Relaxed structures from a DFT study of interstitial H near the interface of amorphous HfO2 on amorphous InGaZnO4

They can include metastable forms and reference structures, such as a clean host or a free molecule. Learned potentials proposed many of the starting structures, and made any amorphous part.

A periodic cell (Ga20HHf40In20O160Zn20, charge -1), relaxed in r2SCAN:
261
Lattice="11 0 0 0 11 0 0 0 26.3517" pbc="T T T"
O 7.842 1.025 0.071
O 6.013 8.378 0.134
In 1.703 9.299 0.235
O 4.337 5.693 0.443
O 5.15 0.077 0.465
Ga 0.85 4.322 0.733
O 3.407 8.244 0.681
In 9.493 2.159 0.898
O 10.344 5.571 0.871
Zn 5.207 2.013 1.02
O 0.194 7.938 1.132
O 7.599 9.769 1.549
Zn 6.942 7.488 1.633
O 7.148 5.418 1.723
In 4.822 9.552 1.823
O 0.72 10.287 1.846
In 1.856 1.046 1.896
In 9.671 9.549 1.87
O 0.72 2.837 1.994
O 1.812 5.35 2.018
Zn 7.247 0.594 2.081
O 3.628 2.159 2.207
Ga 8.975 5.507 2.232
In 3.628 6.569 2.238
O 8.763 7.447 2.31
O 6.608 2.422 2.357
Ga 0.646 6.774 2.502
O 9.236 0.862 2.659
O 9.207 3.664 2.651
O 5.326 7.744 2.824
O 3.184 10.46 2.803
Zn 2.947 3.761 2.97
Zn 6.185 4.195 2.978
O 1.98 7.83 3.148
O 5.821 10.86 3.398
O 4.489 4.871 3.503
O 10.437 5.932 3.646
Ga 1.612 9.631 3.562
Zn 4.208 0.938 3.723
In 0.088 3.849 3.8
Zn 8.148 2.446 3.867
O 10.302 9.294 3.93
O 1.211 0.646 4.082
In 9.092 7.603 4.534
In 10.191 0.379 4.61
O 1.968 3.996 4.64
O 7.624 5.998 4.564
In 5.749 7.182 4.81
Ga 6.814 10.383 4.845
O 6.762 3.285 5.022
O 3.633 6.774 4.979
O 7.264 8.656 4.981
O 8.164 0.668 5.238
O 10.178 2.655 5.211
O 3.741 1.761 5.4
O 2.11 9.493 5.389
In 3.614 4.774 5.66
Ga 7.247 4.811 5.926
In 2.019 0.628 6.092
Zn 5.445 2.136 6.096
Ga 2.959 8.032 6.087
O 5.943 0.082 6.317
O 5.606 5.574 6.364
O 9.88 7.543 6.484
O 10.965 10.766 6.511
O 4.732 8.437 6.704
Zn 0.339 8.834 6.826
Ga 10.658 3.097 6.951
Ga 7.788 0.956 7.101
O 1.771 7.487 7.347
O 0.075 4.816 7.441
O 8.349 4.896 7.397
Ga 4.849 10.119 7.461
O 1.026 1.953 7.59
Ga 9.751 6.13 7.61
O 6.536 2.231 7.689
O 3.266 4.475 7.714
O 3.112 10.691 7.708
O 9.241 2.17 7.776
Zn 5.444 6.924 7.791
Zn 1.757 5.683 8.117
O 8.514 10.603 8.114
In 10.445 0.46 8.507
O 7.118 7.291 8.684
O 0.559 9.579 8.848
In 7.836 3.435 8.939
O 5.774 10.388 8.988
Zn 2.152 2.261 9.096
O 4.458 6.357 9.346
In 7.536 9.197 9.27
Ga 2.359 10.001 9.299
O 4.067 2.531 9.447
Ga 4.336 4.419 9.403
O 10.132 6.807 9.353
Zn 5.6 1.3 9.455
O 6.212 4.455 9.982
O 3.678 8.92 9.982
O 1.937 5.858 10.061
Ga 10.837 8.429 10.132
O 2.18 0.502 10.279
O 7.272 1.873 10.318
O 10.183 1.025 10.503
O 9.085 3.989 10.518
In 6.305 6.614 10.565
Ga 3.112 7.22 10.575
O 9.211 9.168 10.682
Ga 9.579 5.734 10.769
O 1.478 2.849 10.852
O 1.371 8.221 11.126
O 6.472 8.8 11.113
Ga 4.894 9.836 11.197
O 5.088 0.65 11.32
O 3.65 4.326 11.305
In 8.423 0.524 11.423
Ga 1.683 4.575 11.4
Zn 0.776 0.645 11.646
In 3.486 1.919 11.582
O 8.142 6.464 11.625
Zn 6.795 3.188 11.741
O 10.935 5.218 11.896
O 4.549 6.844 11.92
In 9.905 3.207 12.359
O 0.126 10.052 12.631
Ga 4.42 5.178 12.719
In 8.551 8.492 12.664
O 4.183 9.404 12.842
O 8.111 2.129 12.897
Ga 0.992 8.468 13.001
O 6.108 4.43 13.056
O 7.993 10.503 13.149
O 2.516 0.807 13.229
H 3.833 2.87 13.236
O 0.11 1.82 13.26
O 1.582 4.199 13.349
O 10.363 7.516 13.339
O 1.935 6.849 13.426
Zn 5.439 8.136 13.455
Zn 7.639 5.725 13.596
O 9.374 4.628 13.898
O 7.166 7.571 13.854
Hf 0.199 5.749 14.018
Zn 10.773 0.019 14.169
Hf 1.955 2.455 14.22
Zn 3.258 10.316 14.252
O 4.126 5.497 14.521
Hf 7.745 0.947 14.715
O 1.793 8.911 14.83
O 6.018 2.246 15.137
Hf 2.906 7.127 15.23
O 4.668 8.102 15.309
Hf 5.4 4.144 15.351
O 9.352 0.048 15.478
O 7.121 5.147 15.546
O 0.955 0.259 15.745
O 8.877 2.46 15.719
O 0.767 2.768 15.799
O 3.432 2.825 15.768
O 1.617 5.589 15.767
O 10.16 6.041 15.816
O 6.476 10.844 15.884
Hf 8.959 4.431 16.086
O 3.906 10.62 16.067
Hf 4.837 1.269 16.537
Hf 10.425 1.385 16.711
Hf 5.668 9.126 16.72
Hf 1.097 9.592 16.837
O 7.353 8.072 16.969
O 2.251 7.758 17.139
O 10.63 8.155 17.196
O 5.332 4.321 17.336
Hf 1.945 3.359 17.371
Hf 0.502 6.304 17.369
O 10.768 4.182 17.484
O 8.189 4.699 17.918
O 4.935 7.438 17.913
O 10.448 10.586 17.898
O 5.969 1.504 18.139
Hf 6.59 6.155 18.112
O 3.516 2.244 18.248
Hf 8.899 8.737 18.162
O 9.317 1.962 18.346
O 2.276 10.205 18.289
O 1.053 1.876 18.363
O 2.026 5.12 18.499
O 5.081 9.927 18.589
O 7.912 10.398 18.682
Hf 3.47 8.485 19.017
Hf 5.224 3.248 19.185
Hf 9.753 3.812 19.24
O 8.002 7.179 19.206
O 10.527 6.025 19.253
Hf 2.545 0.809 19.619
Hf 9.554 0.438 19.653
O 5.724 5.348 19.696
O 1.602 7.765 19.721
Hf 6.259 0.21 19.82
O 9.902 8.779 20.011
O 6.814 2.587 20.245
Hf 1.321 5.739 20.34
O 4.532 1.264 20.386
O 8.57 4.8 20.496
O 0.431 0.163 20.563
O 0.411 3.966 20.624
O 2.93 9.942 20.616
O 4.194 7.611 20.689
O 9.614 2.243 20.795
O 4.099 3.821 20.78
Hf 9.197 6.705 20.858
O 8.044 0.183 21.017
Hf 0.704 9.115 21.049
O 2.223 1.959 21.317
O 5.94 9.873 21.497
Hf 4.616 5.715 21.583
O 0.095 6.939 21.739
Hf 0.336 2.221 21.848
Hf 7.575 3.572 21.801
O 7.884 7.787 21.907
O 2.487 5.891 21.96
Hf 4.088 2.319 22.303
O 6.445 5.197 22.275
Hf 4.114 9.2 22.262
Hf 7.85 9.747 22.439
O 2.008 8.652 22.594
O 10.048 9.524 22.571
O 3.982 0.209 22.84
O 6.121 2.435 22.903
O 8.858 5.497 22.859
O 5.031 7.363 23.11
O 4.094 4.272 23.205
O 8.684 2.826 23.345
O 0.568 0.79 23.437
Hf 1.481 6.913 23.428
O 0.368 3.38 23.5
Hf 7.2 6.675 23.57
O 8.476 0.047 24.049
O 7.198 8.715 24.149
O 3.217 2.106 24.284
Hf 9.639 4.393 24.39
Hf 10.371 10.393 24.384
O 3.902 9.25 24.519
O 6.085 0.274 24.561
Hf 7.243 1.982 24.609
O 0.044 6.001 24.588
O 2.907 6.317 24.697
Hf 4.085 0.228 24.866
O 5.847 5.801 24.9
O 0.573 8.607 24.896
Hf 1.159 2.047 24.983
Hf 3.958 4.328 25.17
O 8.463 6.324 25.251
Hf 4.536 7.397 25.326
O 5.52 3.036 25.735
O 8.189 3.589 25.677
Hf 7.237 9.998 25.802
O 10.756 0.787 25.913
O 10.719 3.315 25.929
Hf 10.126 7.252 25.878
O 9.268 9.221 25.929
O 2.221 3.672 26.007
O 2.343 0.375 26.108
Zn 6.785 4.805 26.289

A periodic cell (Ga20HHf40In20O160Zn20, charge -1), relaxed in r2SCAN:
261
Lattice="11 0 0 0 11 0 0 0 26.3517" pbc="T T T"
O 7.889 1.082 0.063
O 6.059 8.422 0.111
In 1.733 9.335 0.234
O 4.373 5.735 0.447
O 5.201 0.104 0.462
Ga 0.861 4.362 0.713
O 3.443 8.288 0.68
In 9.561 2.165 0.911
O 10.374 5.615 0.878
Zn 5.256 2.042 1.006
O 0.212 7.983 1.122
O 7.636 9.803 1.535
Zn 6.984 7.511 1.591
O 7.186 5.439 1.691
In 4.855 9.586 1.82
O 0.753 10.314 1.847
In 1.889 1.063 1.906
In 9.702 9.58 1.864
O 0.743 2.857 1.974
O 1.844 5.39 1.974
Zn 7.29 0.624 2.076
O 3.666 2.167 2.184
Ga 9 5.524 2.23
In 3.647 6.62 2.234
O 8.789 7.47 2.304
O 6.638 2.436 2.376
Ga 0.656 6.789 2.473
O 9.28 0.855 2.647
O 9.224 3.673 2.644
O 5.375 7.766 2.787
O 3.211 10.473 2.821
Zn 2.948 3.794 2.856
Zn 6.218 4.222 2.922
O 1.985 7.85 3.126
O 4.516 4.869 3.442
O 5.849 10.88 3.38
O 10.464 5.942 3.634
Ga 1.627 9.643 3.569
Zn 4.24 0.965 3.716
In 0.096 3.851 3.801
Zn 8.167 2.469 3.898
O 10.342 9.3 3.922
O 1.23 0.655 4.089
O 1.994 4.001 4.544
O 7.669 5.981 4.542
In 9.129 7.607 4.518
In 10.204 0.38 4.602
In 5.801 7.196 4.761
Ga 6.848 10.392 4.817
O 3.674 6.807 4.884
O 7.306 8.666 4.96
O 6.769 3.267 5.064
O 8.179 0.679 5.224
O 10.146 2.65 5.189
O 3.747 1.771 5.39
O 2.11 9.469 5.406
In 3.655 4.793 5.514
Ga 7.266 4.811 5.922
In 2.038 0.645 6.09
Zn 5.441 2.151 6.101
Ga 2.996 8.003 6.06
O 5.961 0.095 6.281
O 5.629 5.606 6.299
O 9.9 7.522 6.471
O 10.997 10.734 6.481
O 4.766 8.451 6.638
Zn 0.389 8.788 6.777
Ga 10.558 3.071 6.954
Ga 7.745 0.944 7.099
O 1.814 7.42 7.319
O 0.067 4.783 7.355
O 8.354 4.831 7.399
Ga 4.895 10.111 7.43
O 3.253 4.492 7.516
O 0.965 1.95 7.577
Ga 9.73 6.088 7.571
Zn 5.552 6.965 7.712
O 3.171 10.729 7.692
O 9.162 2.138 7.784
O 6.461 2.177 7.762
O 8.507 10.543 8.02
Zn 1.722 5.613 8.058
In 10.425 0.385 8.425
O 7.227 7.228 8.62
O 0.609 9.509 8.806
In 7.749 3.424 9.049
O 5.832 10.335 8.952
Zn 1.964 2.344 9.144
Ga 4.22 4.527 9.157
O 4.452 6.469 9.195
In 7.594 9.141 9.219
Ga 2.385 10.021 9.238
O 10.297 6.667 9.286
Zn 5.469 1.355 9.393
O 3.875 2.695 9.514
O 6.06 4.525 9.744
O 3.608 8.882 9.971
O 2.365 5.392 10.057
Ga 10.916 8.315 10.054
O 2.026 0.501 10.207
O 10.079 0.893 10.385
O 9.252 3.897 10.422
O 7.06 1.949 10.458
In 6.332 6.521 10.483
Ga 3.14 7.108 10.499
O 9.281 8.983 10.579
Ga 9.679 5.644 10.712
O 1.281 2.794 10.94
O 4.8 0.529 11.029
O 6.486 8.694 11.04
O 1.394 7.882 11.07
Ga 4.908 9.728 11.081
In 8.334 0.594 11.366
Zn 0.619 0.529 11.544
In 3.316 1.827 11.526
O 8.194 6.331 11.54
Ga 1.721 4.44 11.61
O 4.554 6.674 11.824
O 0.031 5.248 11.9
O 3.475 3.896 12.123
Zn 6.472 2.668 12.254
In 10.001 3.198 12.354
In 8.568 8.352 12.515
O 0.267 9.91 12.561
O 4.266 9.357 12.791
O 8.262 2.092 12.94
Ga 4.495 5.17 12.858
Ga 1.046 8.301 12.959
O 8.12 10.398 12.999
H 5.91 1.324 13.102
O 10.895 1.504 13.163
O 6.164 4.375 13.167
O 2.725 1.02 13.348
O 2.012 6.687 13.442
O 10.381 7.457 13.359
Zn 5.531 8.174 13.492
O 1.181 3.894 13.588
Zn 7.77 5.632 13.58
O 7.202 7.465 13.765
Zn 10.181 10.718 13.887
O 9.429 4.561 13.953
Hf 0.226 5.701 14.115
Zn 3.336 10.316 14.144
Hf 1.449 2.091 14.461
Hf 7.357 1.016 14.621
O 4.263 5.544 14.675
O 1.86 8.856 14.731
O 5.671 2.328 15.281
Hf 2.986 7.144 15.255
O 4.73 8.205 15.34
O 8.934 10.908 15.362
O 0.66 0.317 15.524
Hf 5.652 4.295 15.46
O 7.361 5.188 15.624
O 8.411 2.379 15.738
O 1.664 5.658 15.832
O 6.07 10.85 15.762
O 2.881 2.606 15.879
O 0.099 2.793 15.929
O 10.208 6.021 15.897
O 3.342 10.716 16.057
Hf 9.175 4.277 16.167
Hf 9.98 1.164 16.543
Hf 4.507 1.258 16.585
Hf 1.323 9.755 16.695
Hf 5.83 9.064 16.787
O 7.512 8.078 16.931
O 2.408 7.868 17.14
O 10.805 8.28 17.125
O 5.392 4.405 17.405
Hf 0.592 6.426 17.424
Hf 1.749 3.363 17.476
O 10.88 4.355 17.647
O 10.453 10.624 17.824
O 8.302 4.662 17.951
O 5.09 7.452 17.958
O 5.857 1.518 18.085
Hf 9.045 8.79 18.132
Hf 6.732 6.145 18.193
O 9.332 2.01 18.29
O 3.473 2.311 18.292
O 2.24 10.299 18.355
O 5.077 9.982 18.524
O 2.106 5.16 18.555
O 7.945 10.427 18.574
O 1.028 2.006 18.685
Hf 3.53 8.537 19.018
Hf 5.215 3.26 19.175
O 8.121 7.23 19.211
Hf 9.809 3.816 19.288
O 10.59 6.158 19.312
Hf 9.661 0.463 19.631
Hf 2.549 0.873 19.698
O 1.666 7.803 19.703
Hf 6.305 0.287 19.759
O 5.843 5.351 19.76
O 9.981 8.947 19.98
O 6.839 2.559 20.191
O 4.556 1.305 20.402
Hf 1.382 5.789 20.364
O 8.624 4.824 20.532
O 0.498 0.201 20.619
O 2.982 9.96 20.628
O 0.411 4.067 20.728
O 4.256 7.639 20.675
O 9.678 2.244 20.754
O 4.152 3.864 20.802
O 8.107 0.202 20.931
Hf 9.264 6.73 20.905
Hf 0.787 9.153 21.044
O 2.262 2.026 21.402
O 5.982 9.946 21.455
Hf 4.672 5.757 21.604
Hf 7.55 3.589 21.753
O 0.159 7.048 21.757
Hf 0.366 2.274 21.87
O 7.907 7.85 21.872
O 2.546 5.955 21.984
Hf 4.125 2.361 22.327
O 6.507 5.23 22.313
Hf 4.176 9.248 22.26
Hf 7.896 9.804 22.395
O 2.076 8.712 22.612
O 10.071 9.571 22.574
O 4.026 0.249 22.848
O 6.166 2.458 22.891
O 8.949 5.647 22.865
O 5.085 7.411 23.102
O 4.146 4.314 23.223
O 8.736 2.902 23.253
Hf 1.529 6.981 23.447
O 0.6 0.84 23.451
O 0.413 3.425 23.524
Hf 7.249 6.749 23.572
O 8.517 0.143 24.015
O 7.251 8.793 24.121
O 3.261 2.144 24.306
Hf 9.69 4.442 24.346
Hf 10.399 10.437 24.374
O 3.959 9.289 24.52
O 6.124 0.334 24.566
Hf 7.327 2.011 24.57
O 0.093 6.043 24.602
O 2.947 6.36 24.706
Hf 4.126 0.265 24.873
O 5.889 5.866 24.899
O 0.61 8.651 24.888
Hf 1.199 2.082 24.999
Hf 3.994 4.37 25.187
O 8.485 6.389 25.265
Hf 4.575 7.437 25.328
O 8.221 3.642 25.587
O 5.562 3.093 25.746
Hf 7.267 10.049 25.794
O 10.802 0.819 25.925
O 10.731 3.354 25.922
Hf 10.154 7.298 25.868
O 9.3 9.277 25.908
O 2.25 3.71 26.011
O 2.384 0.403 26.113
Zn 6.828 4.832 26.252

A periodic cell (Ga20HHf40In20O160Zn20, charge +1), relaxed in r2SCAN:
261
Lattice="11 0 0 0 11 0 0 0 26.3517" pbc="T T T"
O 7.885 1.045 0.023
O 6.07 8.407 0.079
In 1.727 9.339 0.225
O 5.186 0.089 0.449
O 4.38 5.724 0.442
Ga 0.871 4.365 0.714
O 3.439 8.283 0.668
In 9.507 2.199 0.884
O 10.378 5.623 0.879
Zn 5.236 2.032 0.989
O 0.216 7.992 1.108
O 7.624 9.794 1.519
Zn 6.991 7.53 1.59
O 7.181 5.453 1.702
In 4.835 9.584 1.818
O 0.741 10.318 1.834
In 1.875 1.062 1.915
In 9.694 9.601 1.853
O 0.77 2.873 1.984
O 1.846 5.394 1.975
Zn 7.269 0.609 2.058
O 3.664 2.16 2.182
Ga 8.996 5.536 2.231
In 3.642 6.614 2.228
O 6.653 2.439 2.31
O 8.802 7.487 2.286
Ga 0.65 6.791 2.459
O 9.261 0.869 2.629
O 9.232 3.684 2.633
O 5.37 7.77 2.771
O 3.193 10.458 2.822
Zn 2.937 3.782 2.868
Zn 6.201 4.21 2.901
O 1.979 7.845 3.128
O 4.506 4.873 3.438
O 5.842 10.879 3.379
O 10.461 5.954 3.634
Ga 1.601 9.631 3.567
Zn 4.221 0.945 3.703
Zn 8.162 2.461 3.837
In 0.102 3.868 3.787
O 10.349 9.311 3.916
O 1.219 0.634 4.088
O 7.685 6.01 4.513
In 9.141 7.623 4.511
In 10.189 0.391 4.591
O 1.995 4.012 4.567
In 5.81 7.207 4.74
Ga 6.835 10.394 4.82
O 3.692 6.826 4.903
O 6.764 3.292 4.984
O 7.31 8.674 4.967
O 8.163 0.695 5.207
O 10.176 2.641 5.169
O 3.731 1.739 5.376
O 2.071 9.449 5.426
In 3.668 4.806 5.512
Ga 7.273 4.822 5.857
Zn 5.421 2.177 6.034
In 2.024 0.624 6.079
Ga 3.004 8.01 6.081
O 5.967 0.093 6.305
O 5.647 5.611 6.285
O 9.92 7.526 6.477
O 10.957 10.738 6.488
O 4.756 8.477 6.683
Zn 0.403 8.8 6.748
Ga 10.62 3.044 6.914
Ga 7.717 0.973 7.064
O 0.077 4.757 7.371
O 8.345 4.891 7.361
O 1.832 7.417 7.353
O 3.3 4.453 7.527
Ga 4.88 10.144 7.454
O 0.985 1.915 7.574
Ga 9.774 6.088 7.565
O 6.449 2.255 7.661
Zn 5.552 6.963 7.692
O 3.149 10.742 7.71
O 9.186 2.163 7.753
Zn 1.755 5.585 8.008
O 8.448 10.587 8.031
In 10.386 0.37 8.432
O 7.171 7.264 8.666
O 0.62 9.507 8.812
In 7.781 3.461 8.86
O 5.747 10.406 9.031
Zn 2.003 2.255 9.122
Ga 4.199 4.514 9.213
O 4.48 6.429 9.195
In 7.558 9.178 9.218
Ga 2.39 9.996 9.246
O 10.267 6.599 9.328
Zn 5.458 1.374 9.437
O 3.899 2.661 9.543
O 6.097 4.481 9.934
O 2.348 5.385 10.002
Ga 10.92 8.27 10.009
O 3.637 8.91 10.037
O 7.138 1.958 10.216
O 2.099 0.444 10.291
O 10.048 0.902 10.398
In 6.285 6.591 10.541
Ga 3.154 7.114 10.469
O 9.314 9.017 10.516
O 8.882 3.952 10.668
Ga 9.569 5.669 10.8
O 1.243 2.719 10.878
O 1.394 7.842 11.058
O 6.526 8.782 11.085
Ga 4.941 9.811 11.134
O 4.998 0.651 11.308
In 8.238 0.667 11.321
Zn 0.577 0.515 11.549
In 3.307 1.825 11.543
Ga 1.627 4.386 11.474
O 8.138 6.482 11.539
Zn 6.895 3.465 11.584
O 4.511 6.698 11.794
O 10.965 5.146 11.904
O 3.369 3.943 12.066
In 8.588 8.397 12.403
In 9.847 3.169 12.469
O 0.255 9.873 12.582
O 7.872 2.182 12.876
Ga 1.089 8.254 12.921
O 4.364 9.39 12.863
Ga 3.963 5.404 12.952
O 8.087 10.51 12.978
H 5.239 3.353 13.101
O 5.766 4.167 13.092
O 10.751 1.478 13.205
O 2.631 1.008 13.333
O 2.214 6.53 13.374
O 10.463 7.391 13.362
O 1.231 3.833 13.625
Zn 5.701 8.466 13.765
Zn 10.146 10.648 13.914
O 7.426 7.882 13.977
O 9.642 4.383 14.137
Hf 0.259 5.636 14.12
Zn 3.302 10.333 14.099
Hf 1.369 2.067 14.478
Hf 7.337 0.947 14.585
O 1.924 8.764 14.643
O 4.3 5.541 14.777
O 5.589 2.261 15.105
Zn 8.358 6.932 15.281
Hf 3.074 7.163 15.307
Hf 5.728 4.261 15.407
O 8.828 10.824 15.38
O 7.426 5.152 15.544
O 4.795 8.212 15.49
O 0.506 0.189 15.553
O 8.346 2.301 15.727
O 5.982 10.813 15.694
O 1.575 5.758 15.796
O 2.802 2.562 15.895
O 10.062 6.11 15.893
O 0.058 2.668 16.012
O 3.216 10.73 16.009
Hf 9.224 4.15 16.171
Hf 4.463 1.226 16.539
Hf 9.867 1.077 16.576
Hf 1.402 9.71 16.631
O 7.619 7.834 16.874
Hf 5.981 9.125 16.989
O 2.445 7.854 17.149
O 10.797 8.321 17.145
O 5.425 4.335 17.357
Hf 1.699 3.294 17.519
Hf 0.584 6.458 17.455
O 10.876 4.396 17.568
O 8.312 4.684 17.928
O 5.831 1.511 18.012
O 10.086 10.621 17.967
O 5.197 7.52 18.064
Hf 9.014 8.742 18.23
O 9.316 2.112 18.282
O 3.414 2.257 18.293
Hf 6.741 6.079 18.262
O 7.409 10.018 18.311
O 4.819 10.087 18.446
O 2.05 10.309 18.358
O 2.087 5.134 18.526
O 0.928 1.981 18.771
Hf 3.518 8.52 19.044
Hf 5.179 3.219 19.168
Hf 9.818 3.92 19.293
O 10.573 6.102 19.311
O 8.07 7.195 19.273
Hf 6.255 0.263 19.691
Hf 9.811 0.659 19.698
Hf 2.538 0.83 19.723
O 1.64 7.768 19.657
O 5.805 5.265 19.773
O 9.982 8.769 20.016
O 6.813 2.494 20.164
O 4.536 1.278 20.374
Hf 1.42 5.79 20.375
O 8.587 4.845 20.53
O 8.168 0.059 20.646
O 2.972 9.924 20.604
O 0.519 0.181 20.668
O 0.433 4.092 20.724
O 4.24 7.609 20.682
O 9.646 2.356 20.834
O 4.12 3.83 20.801
Hf 9.274 6.743 20.951
Hf 0.774 9.112 21.062
O 2.257 2.013 21.406
O 5.99 9.977 21.415
Hf 4.675 5.714 21.632
Hf 7.545 3.552 21.728
O 0.2 7.025 21.76
Hf 0.394 2.36 21.926
O 7.881 7.857 21.858
O 2.558 5.934 22
Hf 4.125 2.34 22.331
O 6.528 5.209 22.314
Hf 4.178 9.226 22.27
Hf 7.9 9.806 22.339
O 10.083 9.57 22.536
O 2.092 8.692 22.598
O 4.018 0.223 22.832
O 6.166 2.423 22.852
O 8.983 5.706 22.869
O 5.1 7.405 23.098
O 4.166 4.293 23.222
O 8.694 2.97 23.294
O 0.582 0.879 23.451
O 0.428 3.482 23.548
Hf 1.534 6.97 23.471
Hf 7.251 6.751 23.569
O 8.514 0.171 23.919
O 7.278 8.81 24.076
O 3.258 2.126 24.291
Hf 9.669 4.477 24.394
Hf 10.375 10.461 24.356
O 3.956 9.271 24.506
O 6.113 0.33 24.552
Hf 7.29 2.027 24.587
O 0.097 6.056 24.624
O 2.959 6.334 24.701
Hf 4.116 0.25 24.866
O 5.896 5.854 24.893
O 0.605 8.66 24.869
Hf 1.2 2.073 25.026
Hf 4 4.362 25.191
O 8.488 6.35 25.268
Hf 4.577 7.423 25.335
O 5.57 3.069 25.715
O 8.238 3.615 25.668
Hf 7.251 10.04 25.773
O 10.78 0.819 25.915
O 10.741 3.358 25.926
Hf 10.147 7.319 25.87
O 9.287 9.289 25.876
O 2.263 3.699 26.016
O 2.372 0.408 26.104
Zn 6.844 4.852 26.261
